Relaxed point defects in SrAl2S4 (Fddd)

Each is one defect in a periodic cell, named by the atoms that it adds and removes. Nearby atoms may have rearranged, and its site needn't be the most stable one. Unless it was free, the lattice is the bulk crystal's, which may come from another functional.

Cr in place of one Al atom (Al15CrS32Sr8, charge +3, atomic moments summing to 1.6 μB), loosely relaxed in r2SCAN:
56
Lattice="-6.0877 10.275 0 -6.0877 -10.275 0 -6.0877 0 10.5216" pbc="T T T"
S -6.182 -7.102 0.038
Al -4.062 -4.054 0.006
S -6.253 -3.617 0.044
S -3.157 -1.974 0.028
Al -4.584 -0.273 0.031
Al -7.578 0.292 0.008
S -3.206 1.527 0.044
Al -8.1 4.056 0.007
S -9.122 -5.116 1.687
S -12.158 0.004 1.692
S -6.093 0.02 1.706
S -9.121 5.145 1.719
Sr -7.56 7.718 2.527
Sr -7.697 -2.536 2.567
Sr -10.579 2.498 2.58
Sr -4.579 2.591 2.607
S -6.042 -5.036 3.623
S -9.133 -0.037 3.562
S -3.039 -0.007 3.563
S -6.109 5.158 3.569
S -12.389 -1.558 5.238
S -9.039 3.129 5.246
S -9.318 -6.66 5.268
Al -7.146 -6.26 5.267
Al -10.702 -4.849 5.27
S -9.23 -3.18 5.272
S -5.983 -1.956 5.274
Al -10.186 -1.139 5.253
Al -4.466 -0.204 5.277
Al -13.71 0.277 5.251
Al -8.136 1.063 5.268
S -5.938 1.491 5.29
S -12.265 2 5.257
Al -7.538 4.747 5.255
Cr -11.256 6.33 5.267
S -9.145 6.531 5.267
S -12.135 5.245 6.913
S -12.212 -5.137 6.954
S -15.184 0.002 6.966
S -9.18 -0.03 6.959
Sr -10.587 2.51 7.912
Sr -10.65 -7.695 7.954
Sr -13.637 -2.566 7.955
Sr -7.71 -2.517 7.979
S -9.12 -5.13 8.812
S -6.101 -0.004 8.808
S -9.115 5.117 8.804
S -12.16 -0.024 8.856
Al -13.724 -5.416 10.509
S -15.046 -1.508 10.476
Al -17.239 -1.093 10.506
Al -7.1 1.107 10.519
S -15.099 1.983 10.519
S -11.997 3.621 10.457
Al -10.6 5.41 10.499
S -12.051 7.105 10.474

Cr in place of one Al atom (Al15CrS32Sr8, charge +1, atomic moments summing to 1.8 μB), relaxed in r2SCAN:
56
Lattice="-6.0877 10.275 0 -6.0877 -10.275 0 -6.0877 0 10.5216" pbc="T T T"
S -6.201 -7.11 0.041
Al -7.648 -5.41 0.007
Al -4.061 -4.056 0.007
S -6.254 -3.62 0.034
S -3.171 -1.973 0.003
Al -4.606 -0.262 0.004
Al -7.565 0.266 0.004
Al -1.019 1.088 0.006
S -9.004 1.973 0.004
S -9.137 -5.137 1.702
S -12.174 -0.004 1.703
S -6.084 -0.007 1.704
S -9.123 5.127 1.709
Sr -7.673 -2.538 2.605
Sr -10.614 2.525 2.602
Sr -4.578 2.564 2.609
Sr -7.587 7.714 2.554
S -6.089 -5.078 3.591
S -9.133 -0.008 3.559
S -3.044 -0.012 3.559
S -6.092 5.155 3.566
S -12.362 -1.54 5.248
S -12.285 1.985 5.246
S -9.023 3.157 5.247
S -9.315 -6.665 5.275
Al -7.138 -6.249 5.264
Al -10.701 -4.86 5.271
S -9.246 -3.168 5.277
S -5.958 -1.984 5.278
Al -10.165 -1.103 5.259
Al -4.489 -0.236 5.271
Al -13.73 0.265 5.253
Al -8.125 1.078 5.266
S -5.929 1.5 5.275
Al -7.556 4.829 5.254
Cr -11.185 6.257 5.261
S -9.019 6.635 5.251
S -12.166 5.196 6.937
S -12.2 -5.134 6.958
S -15.199 0.007 6.964
S -9.153 -0.01 6.966
Sr -10.663 -7.708 7.942
Sr -13.67 -2.557 7.941
Sr -7.667 -2.529 7.946
Sr -10.614 2.534 7.892
S -9.131 -5.136 8.811
S -12.175 0.008 8.827
S -6.086 0.004 8.814
S -9.116 5.127 8.822
S -15.051 -1.522 10.52
Al -17.242 -1.088 10.513
S -9.298 1.526 10.521
S -11.999 3.616 10.479
Al -14.193 4.05 10.517
Al -10.606 5.406 10.512
S -12.052 7.108 10.49

Cr in place of one Al atom (Al15CrS32Sr8, charge -1, atomic moments summing to 3.3 μB), loosely relaxed in r2SCAN:
56
Lattice="-6.0877 10.275 0 -6.0877 -10.275 0 -6.0877 0 10.5216" pbc="T T T"
S -6.222 -7.112 0.005
Al -7.666 -5.4 0.034
Al -4.068 -4.033 0.008
S -6.265 -3.611 0.03
S -8.968 -1.525 0.026
Al -11.162 -1.094 0.005
Al -7.577 0.267 0.016
S -9.024 1.973 0.036
S -5.937 3.602 0.022
Al -8.125 4.053 0.014
S -9.188 -5.111 1.688
S -12.195 -0.002 1.7
S -6.072 0.007 1.692
S -9.146 5.147 1.722
Sr -4.562 2.593 2.65
Sr -7.575 -2.584 2.699
Sr -10.718 2.611 2.66
Sr -7.636 7.704 2.656
S -6.333 -5.243 3.481
S -9.122 0.035 3.55
S -3.039 0.024 3.552
S -6.072 5.162 3.591
Cr -11.085 6.116 5.13
S -5.93 -1.964 5.15
Al -4.542 -0.26 5.237
S -12.293 1.935 5.246
S -8.994 3.206 5.246
S -9.334 -6.698 5.305
Al -7.134 -6.262 5.289
Al -10.682 -4.884 5.292
S -9.252 -3.164 5.279
S -12.302 -1.516 5.255
Al -10.121 -1.067 5.259
Al -13.731 0.245 5.253
Al -8.104 1.119 5.256
S -5.915 1.556 5.274
Al -7.559 4.94 5.305
S -8.838 6.76 5.345
S -15.22 0.01 6.943
S -12.148 -5.146 7.002
S -9.107 0.012 6.963
S -12.211 4.998 7.004
Sr -7.493 -2.634 7.781
Sr -10.68 2.59 7.84
Sr -10.642 -7.707 7.918
Sr -13.688 -2.564 7.894
S -9.142 -5.13 8.836
S -12.193 0.017 8.829
S -6.072 -0.001 8.814
S -9.12 5.126 8.832
S -9.246 -1.964 10.487
Al -10.69 -0.259 10.509
Al -7.116 1.083 10.512
S -9.305 1.536 10.502
Al -10.637 5.395 10.497
S -12.072 7.108 10.499

Cr in place of one Al atom (Al15CrS32Sr8, charge -3, atomic moments summing to 3.5 μB), relaxed in r2SCAN:
56
Lattice="-6.0877 10.275 0 -6.0877 -10.275 0 -6.0877 0 10.5216" pbc="T T T"
Al -7.675 -5.381 0.004
S -8.977 -1.545 0.023
Al -11.171 -1.102 0.012
Al -8.128 4.026 0.046
Al -4.109 -3.909 0.44
S -9.199 -5.119 1.657
S -12.22 -0.011 1.699
S -6.054 0.022 1.666
S -8.993 4.963 1.863
Sr -4.559 2.607 2.64
Sr -7.28 -2.657 2.706
Sr -10.67 2.592 2.668
Sr -7.852 7.665 2.669
S -6.307 -5.391 3.35
S -9.067 0.012 3.542
S -3.071 0.037 3.588
S -6.028 5.152 3.565
Cr -11.179 6.2 5.028
Al -7.09 -6.236 5.229
S -9.232 -3.164 5.238
S -12.301 -1.512 5.218
Al -10.109 -1.075 5.228
S -12.28 1.929 5.249
S -9.307 -6.688 5.291
Al -10.658 -4.882 5.267
S -6.043 -1.834 5.332
Al -4.573 -0.229 5.295
Al -13.726 0.252 5.255
Al -8.07 1.093 5.269
S -5.897 1.625 5.296
S -8.96 3.175 5.276
Al -7.552 4.94 5.256
S -8.842 6.714 5.314
S -12.13 -5.145 6.966
S -15.196 0.031 6.962
S -9.137 0.009 6.954
S -12.312 5.018 7.007
Sr -7.548 -2.684 7.811
Sr -13.719 -2.609 7.835
Sr -10.716 2.637 7.793
Sr -10.608 -7.633 7.943
S -12.183 -0.005 8.814
S -6.057 0.004 8.814
S -9.154 5.11 8.801
S -9.273 -5.045 9.067
S -12.404 -3.601 10.441
S -9.184 -1.898 10.394
S -12.32 -7.106 10.486
Al -10.657 -0.246 10.486
Al -13.663 0.231 10.515
Al -7.111 1.087 10.499
S -9.298 1.569 10.478
S -15.107 1.933 10.497
S -12.016 3.579 10.497
Al -10.654 5.389 10.477
S -12.085 7.103 10.506

Cr in place of one Al atom (Al15CrS32Sr8, charge -2, atomic moments summing to 3.8 μB), loosely relaxed in r2SCAN:
56
Lattice="-6.0877 10.275 0 -6.0877 -10.275 0 -6.0877 0 10.5216" pbc="T T T"
Al -7.661 -5.394 0.042
Al -4.077 -4.04 0.026
S -6.269 -3.603 0.017
S -8.967 -1.541 0.034
Al -11.157 -1.096 0.016
Al -7.578 0.247 0.013
S -9.017 1.963 0.023
S -5.934 3.599 0.022
S -9.189 -5.11 1.684
S -12.197 0.001 1.706
S -6.07 0.005 1.691
S -9.127 5.132 1.715
Sr -10.702 2.628 2.684
Sr -4.536 2.589 2.653
Sr -7.653 7.683 2.685
Sr -7.472 -2.632 2.78
S -6.288 -5.315 3.399
S -9.1 0.022 3.554
S -3.059 0.008 3.575
S -6.039 5.138 3.559
S -12.291 1.939 5.246
S -8.972 3.177 5.246
Cr -11.177 6.186 5.186
S -9.304 -6.69 5.283
Al -7.088 -6.22 5.253
Al -10.671 -4.898 5.273
S -9.26 -3.164 5.278
S -6.047 -1.838 5.286
S -12.297 -1.502 5.251
Al -10.113 -1.061 5.259
Al -4.571 -0.236 5.276
Al -13.732 0.256 5.256
Al -8.071 1.097 5.265
S -5.896 1.617 5.277
Al -7.561 4.934 5.256
S -8.828 6.726 5.253
S -12.149 -5.152 6.97
S -15.209 0.021 6.957
S -9.119 0.02 6.971
S -12.313 4.991 7.063
Sr -7.487 -2.653 7.778
Sr -13.742 -2.599 7.823
Sr -10.7 2.627 7.804
Sr -10.634 -7.692 7.903
S -9.176 -5.133 8.844
S -12.193 -0.001 8.827
S -6.061 -0.002 8.822
S -9.122 5.121 8.834
S -12.305 -7.108 10.499
S -9.252 -1.969 10.509
Al -10.689 -0.259 10.506
Al -7.105 1.088 10.51
S -9.298 1.532 10.495
Al -14.212 4.048 10.52
Al -10.64 5.396 10.495
S -12.074 7.109 10.511

Cr in place of one Al atom (Al15CrS32Sr8, atomic moments summing to 2.6 μB), relaxed in r2SCAN:
56
Lattice="-6.0877 10.275 0 -6.0877 -10.275 0 -6.0877 0 10.5216" pbc="T T T"
S -6.216 -7.103 0.016
Al -7.659 -5.395 0.01
Al -4.069 -4.042 0.005
S -6.261 -3.607 0.032
S -8.961 -1.527 0.027
Al -11.151 -1.084 -0.001
Al -7.573 0.266 0.021
S -9.018 1.973 0.025
Al -8.123 4.052 0.003
S -9.156 -5.127 1.694
S -12.182 0.006 1.7
S -6.073 -0.011 1.703
S -9.134 5.144 1.712
Sr -10.672 2.576 2.633
Sr -4.582 2.568 2.627
Sr -7.599 7.724 2.589
Sr -7.594 -2.573 2.681
S -6.198 -5.181 3.575
S -9.114 0.018 3.557
S -3.046 0 3.564
S -6.075 5.164 3.558
S -12.315 -1.525 5.248
S -12.301 1.955 5.246
S -9.009 3.212 5.248
S -9.365 -6.696 5.276
Al -7.183 -6.279 5.263
Al -10.698 -4.861 5.27
S -9.242 -3.163 5.276
S -5.877 -2.064 5.279
Al -10.135 -1.078 5.258
Al -4.508 -0.291 5.272
Al -13.727 0.244 5.253
Al -8.123 1.114 5.266
S -5.924 1.486 5.277
Al -7.56 4.927 5.254
Cr -11.059 6.104 5.251
S -8.873 6.77 5.251
S -12.266 5.099 6.94
S -12.183 -5.127 6.966
S -15.2 0.015 6.961
S -9.135 0.016 6.968
Sr -10.666 -7.708 7.926
Sr -13.681 -2.551 7.906
Sr -7.597 -2.574 7.872
Sr -10.674 2.577 7.861
S -9.151 -5.137 8.822
S -12.19 0.016 8.833
S -6.078 0.001 8.813
S -9.129 5.137 8.821
S -9.252 -1.967 10.495
Al -10.691 -0.259 10.514
Al -7.111 1.091 10.515
S -9.303 1.533 10.506
S -12.016 3.616 10.502
Al -10.622 5.406 10.509
S -12.059 7.116 10.493

Cr in place of one Al atom (Al15CrS32Sr8, charge +2, atomic moments summing to 1 μB), loosely relaxed in r2SCAN:
56
Lattice="-6.0877 10.275 0 -6.0877 -10.275 0 -6.0877 0 10.5216" pbc="T T T"
S -6.196 -7.109 0.042
Al -4.059 -4.056 0.019
S -6.251 -3.622 0.039
S -3.172 -1.974 0.024
Al -4.605 -0.263 0.022
Al -7.557 0.276 0.008
Al -1.013 1.089 0.001
S -3.204 1.523 0.01
S -8.999 1.978 0.001
Al -8.099 4.051 0.004
S -9.13 -5.143 1.691
S -12.163 -0.009 1.694
S -6.089 -0.014 1.718
S -9.127 5.126 1.724
Sr -7.56 7.726 2.523
Sr -7.716 -2.529 2.556
Sr -10.584 2.478 2.573
Sr -4.581 2.565 2.59
S -6.049 -5.029 3.626
S -9.137 -0.032 3.559
S -3.03 -0.01 3.556
S -6.108 5.161 3.568
S -12.38 -1.56 5.247
S -12.271 1.999 5.247
S -9.032 3.127 5.246
S -9.321 -6.66 5.273
Al -7.15 -6.262 5.264
Al -10.708 -4.849 5.271
S -9.236 -3.176 5.276
S -5.971 -1.946 5.274
Al -10.179 -1.123 5.258
Al -4.453 -0.182 5.272
Al -13.715 0.266 5.253
Al -8.128 1.054 5.264
S -5.934 1.506 5.276
Al -7.534 4.75 5.255
Cr -11.256 6.336 5.27
S -9.141 6.534 5.266
S -12.147 5.248 6.912
S -12.214 -5.131 6.957
S -15.184 0.01 6.969
S -9.16 -0.029 6.963
Sr -10.58 2.498 7.919
Sr -10.659 -7.706 7.961
Sr -13.632 -2.541 7.971
Sr -7.709 -2.503 7.993
S -9.12 -5.13 8.817
S -12.163 0.009 8.837
S -6.09 0.006 8.798
S -9.121 5.133 8.805
Al -13.73 -5.413 10.513
S -15.045 -1.512 10.501
Al -17.237 -1.083 10.493
S -11.995 3.621 10.467
Al -10.605 5.411 10.502
S -12.047 7.113 10.479

Si in place of one Al atom (Al15S32SiSr8, charge -1), loosely relaxed in r2SCAN:
56
Lattice="-6.0877 10.275 0 -6.0877 -10.275 0 -6.0877 0 10.5216" pbc="T T T"
Al -4.08 -4.068 0
S -8.971 -1.552 0.043
Al -7.588 0.241 0.024
S -9.027 1.955 0.011
Al -7.644 -5.427 0.08
S -9.226 -5.113 1.67
S -12.196 -0.019 1.683
S -6.083 -0.017 1.708
S -9.117 5.124 1.688
Sr -10.719 2.622 2.639
Sr -4.545 2.596 2.639
Sr -7.634 7.708 2.604
Sr -7.515 -2.686 2.704
S -6.259 -5.297 3.259
S -9.101 -0.016 3.559
S -3.045 0.032 3.57
S -6.091 5.156 3.588
Al -7.04 -6.124 5.088
S -9.015 6.599 5.134
S -12.352 -1.503 5.244
S -9.265 -6.635 5.296
Al -10.681 -4.878 5.28
S -9.256 -3.153 5.287
S -5.846 -2.024 5.295
Al -10.158 -1.081 5.251
Al -4.523 -0.222 5.278
Al -13.716 0.309 5.252
Al -8.124 1.092 5.264
S -5.928 1.543 5.262
S -12.288 2.013 5.286
S -9.007 3.159 5.264
Al -7.574 4.872 5.292
Si -10.69 6.903 6.584
S -12.134 5.198 6.88
S -12.174 -5.146 6.974
S -9.149 -0.001 6.969
S -15.194 0.053 6.953
Sr -10.686 2.579 7.844
Sr -10.645 -7.698 7.901
Sr -13.837 -2.6 7.869
Sr -7.626 -2.569 7.899
S -9.143 -5.146 8.808
S -12.209 -0.014 8.835
S -6.076 -0.021 8.797
S -9.096 5.033 8.843
S -12.296 -7.135 10.469
S -12.357 -3.622 10.496
S -9.276 -1.981 10.511
Al -17.248 -1.118 10.504
Al -10.711 -0.266 10.515
Al -7.108 1.072 10.493
S -9.303 1.512 10.501
S -12.024 3.585 10.485
Al -14.211 4.03 10.507
Al -10.647 5.387 10.462
S -12.092 7.094 10.503

Si in place of one Al atom (Al15S32SiSr8, charge -3), loosely relaxed in r2SCAN:
56
Lattice="-6.0877 10.275 0 -6.0877 -10.275 0 -6.0877 0 10.5216" pbc="T T T"
S -6.213 -7.107 0.034
S -8.982 -1.567 0.03
Al -11.169 -1.097 0.009
Al -1.021 1.096 0.03
S -3.208 1.525 -0.001
S -5.96 7.087 0.002
Al -7.615 -5.347 0.085
S -6.264 -3.576 0.099
S -3.129 -1.98 0.109
Al -4.573 -0.292 0.061
Al -4.072 -4.035 0.799
S -9.175 -5.118 1.711
S -12.176 -0.009 1.727
S -6.109 0.056 1.709
S -8.69 4.734 1.869
Sr -4.545 2.621 2.636
Sr -7.613 7.673 2.62
Sr -10.545 2.504 2.697
Sr -7.561 -2.533 2.85
Si -4.727 -3.501 3.304
S -6.087 -5.336 3.39
S -5.997 5.182 3.525
S -9.162 -0.042 3.611
S -3.133 0.011 3.603
S -9.186 6.586 4.922
Al -7.695 4.843 5.04
S -12.344 1.988 5.211
S -9.247 -6.578 5.283
Al -7.007 -6.093 5.328
Al -10.725 -4.868 5.29
S -12.425 -1.5 5.267
Al -10.227 -1.047 5.326
Al -4.65 -0.104 5.317
Al -13.802 0.309 5.266
S -5.825 1.828 5.293
S -8.89 2.973 5.258
S -9.34 -3.132 5.373
Al -7.819 0.718 5.364
S -6.472 -1.34 5.489
S -12.341 -5.091 6.858
S -15.253 0.025 6.981
S -9.261 0.016 7.047
S -12.325 5.077 7.135
Sr -10.675 2.669 7.746
Sr -10.647 -7.559 7.943
Sr -13.729 -2.588 7.894
Sr -7.683 -2.705 7.954
S -6.094 0.016 8.85
S -12.146 -0.079 8.854
S -9.074 5.147 8.85
S -9.358 -5.047 9.174
S -15.087 1.887 10.39
S -11.929 3.538 10.436
Al -14.138 3.951 10.45
Al -13.652 0.201 10.508
Al -10.61 5.371 10.496

Si in place of one Al atom (Al15S32SiSr8, charge -2, atomic moments summing to 0.4 μB), relaxed in r2SCAN:
56
Lattice="-6.0877 10.275 0 -6.0877 -10.275 0 -6.0877 0 10.5216" pbc="T T T"
Al -4.094 -4.08 0.024
S -3.202 -1.993 0.039
S -8.985 -1.572 0.022
Al -7.648 -5.427 0.066
S -6.024 7.075 0.071
S -9.204 -5.127 1.676
S -12.187 -0.012 1.683
S -6.091 -0.015 1.688
S -9.116 5.094 1.691
Sr -10.709 2.62 2.648
Sr -4.515 2.582 2.64
Sr -7.478 -2.689 2.726
Sr -7.628 7.667 2.675
S -6.244 -5.299 3.275
S -9.072 -0.012 3.542
S -6.001 5.111 3.527
S -3.023 0.036 3.562
Al -7.004 -6.107 5.125
S -8.911 6.65 5.091
S -12.312 -1.476 5.24
Al -10.127 -1.064 5.24
Al -13.701 0.313 5.248
Al -8.095 1.113 5.243
S -5.896 1.543 5.24
S -8.968 3.177 5.221
Al -7.564 4.945 5.192
S -9.226 -6.644 5.297
Al -10.656 -4.902 5.256
S -9.254 -3.152 5.269
S -5.875 -2.002 5.303
Al -4.514 -0.251 5.26
S -12.269 2.014 5.281
S -12.165 -5.165 6.923
S -15.188 0.059 6.94
Si -10.956 7.081 6.931
S -9.136 0.035 6.951
S -12.206 5.188 6.958
Sr -13.92 -2.665 7.744
Sr -10.684 2.612 7.811
Sr -10.655 -7.7 7.874
Sr -7.687 -2.575 7.918
S -9.182 -5.155 8.823
S -12.202 -0.029 8.817
S -6.093 -0.024 8.804
S -9.119 5.03 8.854
S -12.297 -7.134 10.461
S -12.368 -3.624 10.484
Al -17.268 -1.143 10.498
Al -10.714 -0.273 10.503
Al -13.682 0.213 10.515
Al -7.105 1.072 10.498
S -9.306 1.507 10.489
S -15.115 1.936 10.51
S -12.028 3.573 10.49
Al -14.219 4.017 10.499
Al -10.658 5.383 10.49

Si in place of one Al atom (Al63S128SiSr32, charge +1), relaxed in r2SCAN:
224
Lattice="-12.1753 10.275 -10.5216 12.1753 10.275 -10.5216 -12.1753 -10.275 -10.5216" pbc="T T T"
S -12.176 10.269 -29.859
S -9.114 10.258 -28.007
Al -10.688 5.388 -26.295
S -15.042 6.664 -26.319
S -9.249 7.098 -26.287
S -12.345 8.766 -26.319
Al -10.15 9.17 -26.305
Al -8.102 11.34 -26.3
S -18.252 5.137 -24.601
S -12.18 5.123 -24.606
S -6.078 5.128 -24.601
S -9.131 10.256 -24.598
Sr -13.693 7.703 -23.672
Sr -7.6 7.689 -23.667
Sr -10.652 2.574 -23.632
Sr -4.558 12.832 -23.637
S -15.204 5.128 -22.742
S -9.136 5.133 -22.744
S -3.032 5.128 -22.739
S -6.084 10.269 -22.748
S -3.06 15.41 -22.749
S -15.388 1.527 -21.064
S -3.211 1.53 -21.055
S -18.093 3.609 -21.055
S -5.911 3.607 -21.051
Al -16.698 5.398 -21.058
S -9.25 8.298 -21.059
Al -19.742 0.254 -21.038
Al -7.566 0.266 -21.021
Al -13.196 1.091 -21.041
Al -1.021 1.083 -21.04
S -21.178 1.968 -21.038
S -9.005 1.972 -21.025
S -12.296 3.166 -21.024
S -0.115 3.163 -20.999
Al -8.105 4.05 -21.04
Al -13.735 4.876 -21.033
Al -1.554 4.869 -21.048
Al -4.517 5.396 -21.045
Al -10.153 6.221 -21.038
S -12.344 6.667 -21.026
S -0.168 6.663 -21.02
S -5.956 7.102 -21.047
S -2.876 8.751 -21.047
Al -5.071 9.185 -21.042
Al -10.69 10.003 -21.041
Al -1.48 10.543 -21.047
Al -7.103 11.36 -21.043
S -9.296 11.797 -21.046
S -2.921 12.246 -21.025
S -6.209 13.44 -21.033
Al -2.021 14.324 -21.048
Al -4.06 16.501 -21.037
S 0.009 10.261 -19.351
S -18.255 -0.005 -19.345
S -12.182 0 -19.338
S -6.069 -0.009 -19.339
S -15.234 5.146 -19.346
S -9.121 5.135 -19.335
S -3.028 5.135 -19.338
S -12.167 10.265 -19.342
S -6.091 10.274 -19.337
S -3.03 15.411 -19.338
Sr -19.774 -2.583 -18.39
Sr -7.608 -2.568 -18.372
Sr 1.575 2.51 -18.446
Sr -16.731 2.563 -18.422
Sr -10.653 2.57 -18.406
Sr -4.579 2.563 -18.415
Sr -13.695 7.702 -18.379
Sr -7.618 7.706 -18.442
Sr -1.582 7.739 -18.444
Sr 1.521 12.846 -18.425
Sr -4.573 12.853 -18.419
Sr -1.519 17.978 -18.444
S -15.231 -0.009 -17.481
S -9.118 0.002 -17.487
S -3.045 0.005 -17.478
S -12.189 5.134 -17.487
S -6.068 5.151 -17.478
S 3.046 10.248 -17.487
S -9.142 10.266 -17.479
S -3.041 10.275 -17.488
S 0.016 15.412 -17.48
S 0.084 5.231 -17.42
Al -10.691 -4.879 -15.774
Al -17.24 -4.055 -15.785
Al -5.06 -4.05 -15.784
S -15.048 -3.616 -15.798
S -9.255 -3.167 -15.767
S -18.14 -1.974 -15.766
S -5.954 -1.969 -15.766
S -12.343 -1.526 -15.799
Al -10.15 -1.087 -15.785
Al -16.701 -0.264 -15.775
Al -4.519 -0.255 -15.772
Al -13.738 0.264 -15.793
Al -1.56 0.28 -15.79
Al -8.107 1.091 -15.78
S -18.097 1.533 -15.768
S -5.912 1.536 -15.766
S -12.307 1.978 -15.799
S -0.108 2.006 -15.797
S 3.145 3.143 -15.798
S -9.005 3.169 -15.8
S -15.41 3.61 -15.768
S -3.189 3.637 -15.766
Al -13.211 4.053 -15.781
Al -1.019 4.054 -15.777
Al 4.59 4.825 -15.789
Al -7.569 4.878 -15.791
Al -16.8 5.401 -15.772
Al -4.606 5.42 -15.772
Al -11.156 6.22 -15.784
Si 1.002 6.269 -15.779
S 3.099 6.629 -15.793
S -8.963 6.666 -15.798
S -15.352 7.096 -15.765
S -3.147 7.116 -15.766
S 0.162 8.246 -15.768
S -12.055 8.298 -15.765
S -6.255 8.739 -15.797
S 5.896 8.706 -15.799
Al -4.071 9.187 -15.785
Al -10.615 10.006 -15.773
Al 1.611 10.007 -15.776
Al -7.649 10.534 -15.791
Al 4.542 10.521 -15.793
Al -2.034 11.364 -15.782
S 0.17 11.736 -15.768
S -6.205 12.241 -15.799
S 5.97 12.23 -15.799
S -2.914 13.438 -15.799
S 2.876 13.866 -15.768
Al -7.106 14.321 -15.78
Al 5.069 14.313 -15.78
Al -1.475 15.149 -15.791
S -12.184 -5.148 -14.085
S -15.21 0.005 -14.086
S -9.136 0 -14.078
S -3.023 0.02 -14.084
S -12.174 5.134 -14.078
S -6.09 5.136 -14.086
S 6.038 5.135 -14.089
S 0.095 5.232 -14.133
S -9.121 10.279 -14.085
S -3.056 10.277 -14.078
S 3.066 10.264 -14.081
Sr -13.692 -2.569 -13.165
Sr -7.608 -2.568 -13.164
Sr -10.653 2.571 -13.19
Sr -13.697 7.702 -13.154
Sr -7.621 7.703 -13.151
Sr 7.616 12.841 -13.182
Sr -4.574 12.85 -13.177
Sr -10.655 -7.712 -13.131
Sr 1.576 2.52 -13.147
Sr -4.574 2.567 -13.116
Sr 4.593 7.718 -13.098
Sr -1.575 7.754 -13.091
S -9.14 -5.139 -12.229
S -12.182 0.008 -12.226
S -6.078 0.002 -12.232
S -0.001 0.003 -12.216
S -9.12 5.125 -12.221
S -3.026 5.141 -12.235
S 3.058 5.133 -12.22
S -12.171 10.275 -12.224
S -6.095 10.276 -12.221
S 0.011 10.274 -12.225
S 6.077 10.285 -12.211
S -5.958 -3.163 -10.551
S 0.176 3.612 -10.575
Al -8.107 -6.227 -10.531
Al -10.152 -4.051 -10.526
S -9.254 -1.974 -10.545
S -2.868 -1.532 -10.511
Al -5.056 -1.085 -10.531
Al -10.692 -0.263 -10.538
Al -1.478 0.259 -10.512
Al -7.109 1.086 -10.529
S -9.301 1.527 -10.534
S -2.919 1.968 -10.508
S -6.207 3.161 -10.507
S -12.005 3.604 -10.541
Al -2.017 4.041 -10.523
Al -7.649 4.869 -10.517
Al 4.529 4.872 -10.506
Al -10.613 5.396 -10.534
Al 1.566 5.404 -10.527
Al -4.061 6.218 -10.519
S -6.251 6.657 -10.515
S 5.921 6.663 -10.497
S -12.053 7.105 -10.54
S 0.125 7.11 -10.545
S -3.172 8.302 -10.519
S 9.013 8.303 -10.535
S -8.959 8.741 -10.506
S 3.216 8.748 -10.498
Al -11.152 9.179 -10.525
Al 1.024 9.189 -10.514
Al -4.61 10.016 -10.528
Al 7.576 10.011 -10.525
S -9.127 -5.142 -8.818
S -6.091 -0.004 -8.825
S -9.14 5.138 -8.827
S -3.03 5.129 -8.821
S 3.032 5.141 -8.823
Sr -7.589 -2.562 -7.977
Sr -4.56 2.564 -7.89
Sr 1.519 2.562 -7.884
Sr -1.516 7.704 -7.91
S -6.119 -5.125 -6.951
S -3.051 -0.013 -6.963
S -6.094 5.128 -6.965
S 0.012 5.139 -6.959
S 6.082 5.137 -6.964
Al -4.078 -1.107 -5.263
Al -2.03 1.075 -5.258
S -2.921 3.157 -5.277
Al -1.48 4.866 -5.27
S 0.163 1.519 -5.245
S 2.877 3.604 -5.247
S -3.068 -0.014 -3.558
